Relaxed structures: Immm Ti3B4(001) on R-3m YOF(0001)

6 cells of Ti3B4(001) on 5 of YOF(0001), with [010] along [10-10]; the film is strained by +4.0% and +0.8% in the plane and −0.4% along its normal. The learned potential PET-MAD placed the film on the substrate, for up to three pairs of terminations. DFT then relaxed up to 6 Å on each side of the interface, with the rest of the substrate held and the rest of the film rigid, and the same atoms of each slab alone.

The interface (48 B, 30 F, 30 O, 36 Ti and 30 Y atoms), relaxed in r2SCAN+rVV10:
174
Lattice="0 6.5576 0 -9.4651 -3.2788 0 0 0 44.8" pbc="T T F"
F -7.569 -2.182 6.744
F -9.463 1.097 6.744
F -5.676 1.097 6.744
F -1.891 1.097 6.744
F -3.784 4.375 6.744
Y -5.679 -1.093 7.806
Y -7.572 2.186 7.806
Y -3.786 2.186 7.806
Y 0 2.185 7.806
Y -1.893 5.464 7.806
O -9.464 -3.279 8.377
O -7.571 0 8.377
O -3.784 0 8.377
O -5.678 3.279 8.377
O -1.891 3.279 8.377
O -5.679 -1.092 10.062
O -7.572 2.186 10.062
O -3.786 2.186 10.062
O 0.001 2.186 10.062
O -1.893 5.465 10.062
Y -7.573 0.001 10.625
Y -3.787 0 10.625
Y -0.001 0 10.625
Y -5.68 3.279 10.625
Y -1.894 3.279 10.625
F -7.572 -2.186 11.684
F -5.679 1.093 11.684
F -1.893 1.093 11.684
F -3.786 4.372 11.684
F 0 4.372 11.684
F -7.572 0 13.041
F -3.786 0 13.041
F 0 0 13.041
F -5.679 3.279 13.041
F -1.893 3.279 13.041
Y -7.572 -2.186 14.087
Y -5.679 1.093 14.087
Y -1.893 1.093 14.087
Y -3.786 4.372 14.087
Y 0 4.372 14.087
O -5.679 -1.093 14.643
O -7.572 2.186 14.643
O -3.786 2.186 14.643
O 0 2.186 14.643
O -1.893 5.465 14.643
O -7.572 -2.186 16.36
O -5.679 1.093 16.36
O -1.893 1.093 16.36
O -3.786 4.372 16.36
O 0 4.372 16.36
Y -5.679 -1.093 16.916
Y -7.572 2.186 16.916
Y -3.786 2.186 16.916
Y 0 2.186 16.916
Y -1.893 5.465 16.916
F -7.572 0 17.962
F -3.786 0 17.962
F 0 0 17.962
F -5.679 3.279 17.962
F -1.893 3.279 17.962
F -5.677 -1.087 19.321
F -7.566 2.167 19.328
F -3.79 2.168 19.328
F -0.005 2.182 19.329
F -1.885 5.46 19.329
Y -7.566 -0.02 20.381
Y -3.788 -0.018 20.379
Y -9.456 3.275 20.372
Y -5.678 3.267 20.372
Y -1.898 3.275 20.372
O -7.561 -2.195 20.91
O -9.454 1.081 20.94
O -1.899 1.083 20.937
O -3.794 4.364 20.912
O -5.678 1.073 20.965
O -9.438 -3.266 22.625
O -5.677 3.287 22.636
O -1.917 3.292 22.623
O -7.581 -0.051 22.676
O -3.769 -0.046 22.67
Y -7.564 -2.23 23.217
Y -9.451 1.069 23.193
Y -5.676 1.063 23.228
Y -1.902 1.07 23.191
Y -3.79 4.332 23.211
F -7.52 2.163 24.216
F -3.836 2.168 24.219
F -0.24 2.245 24.304
F -1.655 5.521 24.303
F -5.656 -1.004 24.376
Ti -7.279 2.402 26.321
Ti -4.081 2.4 26.322
Ti -0.889 2.372 26.346
Ti -1.006 5.654 26.344
Ti -7.17 -0.936 26.359
Ti -4.192 -0.933 26.361
B -8.833 -2.561 27.031
B -8.834 0.743 27.004
B -2.526 0.744 27.007
B -5.68 0.776 27.009
B -2.529 3.998 27.027
B -5.68 3.982 27.058
B -0.948 0.737 27.92
B -7.257 0.751 27.903
B -4.102 0.752 27.905
B -7.259 4.004 27.941
B -4.102 4.006 27.94
B -0.947 4.017 27.918
Ti -8.835 -0.905 28.797
Ti -5.68 -0.899 28.807
Ti -8.84 2.374 28.797
Ti -5.68 2.37 28.8
Ti -2.52 2.372 28.796
Ti -2.525 5.653 28.797
B -7.256 0.738 29.68
B -4.104 0.739 29.681
B -0.952 0.734 29.688
B -7.26 4.009 29.695
B -4.1 4.01 29.695
B -0.943 4.013 29.686
B -8.837 -2.544 30.611
B -8.834 0.737 30.605
B -5.68 0.738 30.607
B -2.526 0.737 30.607
B -5.68 4.011 30.615
B -2.523 4.014 30.61
Ti -7.257 -0.904 31.311
Ti -4.102 -0.904 31.311
Ti -7.257 2.375 31.311
Ti -4.102 2.375 31.311
Ti -0.947 2.375 31.311
Ti -0.947 5.653 31.311
Ti -8.835 -2.544 33.079
Ti -8.835 0.735 33.079
Ti -5.68 0.735 33.079
Ti -2.525 0.735 33.079
Ti -5.68 4.014 33.079
Ti -2.525 4.014 33.079
B -7.259 -0.903 33.793
B -4.104 -0.903 33.793
B -7.259 2.375 33.793
B -4.104 2.375 33.793
B -0.949 2.375 33.793
B -0.949 5.654 33.793
B -8.837 -0.904 34.703
B -5.682 -0.904 34.703
B -8.837 2.375 34.703
B -5.682 2.375 34.703
B -2.527 2.375 34.703
B -2.527 5.654 34.703
Ti -7.259 0.735 35.598
Ti -4.104 0.735 35.598
Ti -0.949 0.735 35.598
Ti -7.259 4.014 35.598
Ti -4.104 4.014 35.598
Ti -0.949 4.014 35.598
B -8.837 -0.904 36.461
B -5.682 -0.904 36.461
B -8.837 2.375 36.461
B -5.682 2.375 36.461
B -2.527 2.375 36.461
B -2.527 5.654 36.461
B -7.26 -0.904 37.392
B -4.105 -0.903 37.392
B -7.26 2.375 37.392
B -4.105 2.375 37.392
B -0.95 2.375 37.392
B -0.95 5.654 37.392
Ti -8.838 -2.542 38.038
Ti -8.838 0.737 38.038
Ti -5.683 0.737 38.038
Ti -2.528 0.737 38.038
Ti -5.683 4.016 38.038
Ti -2.528 4.016 38.038

The strained slab of Immm Ti3B4(001) alone (48 B and 36 Ti atoms), relaxed in r2SCAN+rVV10:
84
Lattice="0 6.5576 0 -9.4651 -3.2788 0 0 0 25.6" pbc="T T F"
Ti -7.253 -0.93 6.955
Ti -4.097 -0.929 6.955
Ti -7.252 2.349 6.955
Ti -4.098 2.349 6.955
Ti -0.942 2.349 6.955
Ti -0.943 5.628 6.955
B -8.83 -2.569 7.632
B -8.83 0.71 7.632
B -5.675 0.71 7.632
B -2.52 0.71 7.632
B -5.675 3.989 7.632
B -2.52 3.989 7.632
B -7.252 0.71 8.529
B -4.097 0.71 8.529
B -0.942 0.71 8.529
B -7.252 3.989 8.529
B -4.097 3.989 8.529
B -0.942 3.989 8.529
Ti -8.83 -0.93 9.402
Ti -5.674 -0.93 9.402
Ti -8.829 2.349 9.402
Ti -5.675 2.349 9.402
Ti -2.519 2.349 9.402
Ti -2.519 5.628 9.402
B -7.252 0.71 10.296
B -4.097 0.71 10.296
B -0.942 0.71 10.296
B -7.252 3.989 10.296
B -4.097 3.989 10.296
B -0.942 3.989 10.296
B -8.829 -2.569 11.216
B -8.829 0.71 11.216
B -5.675 0.71 11.216
B -2.519 0.71 11.216
B -5.674 3.989 11.216
B -2.519 3.989 11.216
Ti -7.252 -0.93 11.917
Ti -4.097 -0.93 11.917
Ti -7.252 2.349 11.917
Ti -4.097 2.349 11.917
Ti -0.942 2.349 11.917
Ti -0.942 5.628 11.917
Ti -8.829 -2.569 13.684
Ti -8.829 0.71 13.684
Ti -5.674 0.71 13.684
Ti -2.519 0.71 13.684
Ti -5.674 3.989 13.684
Ti -2.519 3.989 13.684
B -7.253 -0.929 14.398
B -4.098 -0.929 14.398
B -7.253 2.35 14.398
B -4.098 2.35 14.398
B -0.943 2.35 14.398
B -0.943 5.629 14.398
B -8.831 -0.93 15.308
B -5.676 -0.93 15.308
B -8.831 2.349 15.308
B -5.676 2.349 15.308
B -2.521 2.349 15.308
B -2.521 5.628 15.308
Ti -7.254 0.71 16.203
Ti -4.099 0.71 16.203
Ti -0.944 0.71 16.203
Ti -7.254 3.989 16.203
Ti -4.099 3.989 16.203
Ti -0.944 3.989 16.203
B -8.832 -0.929 17.067
B -5.677 -0.929 17.067
B -8.832 2.35 17.067
B -5.677 2.349 17.067
B -2.522 2.349 17.067
B -2.522 5.628 17.067
B -7.254 -0.929 17.998
B -4.099 -0.929 17.998
B -7.254 2.35 17.998
B -4.099 2.35 17.998
B -0.944 2.35 17.998
B -0.944 5.629 17.998
Ti -8.832 -2.567 18.643
Ti -8.832 0.712 18.643
Ti -5.677 0.712 18.643
Ti -2.522 0.712 18.643
Ti -5.677 3.991 18.643
Ti -2.522 3.99 18.643
